Relaxed surfaces of S2Nb2P11Ni7Mo3 (P3m1)

Miller indices refer to the conventional cell with roughly a = 3.4 Å, c = 36.2 Å. A slab's termination, or an adsorbate's site, needn't be the most stable one. Unless it was free, the lattice is the bulk crystal's, which may come from another functional.

A (0001) slab (3 Mo, 2 Nb, 7 Ni, 11 P and 2 S atoms), relaxed in r2SCAN with the first 19 atoms held:
25
Lattice="3.3615 0 0 -1.6807 2.9111 0 0 0 47.5119" pbc="T T F"
Ni 0 0 11.764
P 1.681 0.97 12.963
Ni 0 0 14.244
P 0 1.941 15.463
Mo 0 0 16.997
P 0 1.941 18.516
Ni 0 0 19.76
P 1.681 0.97 21.003
Mo 0 0 22.523
P 1.681 0.97 24.058
Ni 0 0 25.274
P 0 1.941 26.52
Ni 0 0 27.771
P 1.681 0.97 28.989
Mo 0 0 30.517
P 1.681 0.97 32.046
Ni 0 0 33.267
P 0 1.941 34.55
Ni 0 0 35.748
S 0 1.941 7.386
Nb 0 0 8.937
P 0 1.941 10.574
P 1.681 0.97 36.938
Nb 0 0 38.574
S 1.681 0.97 40.126
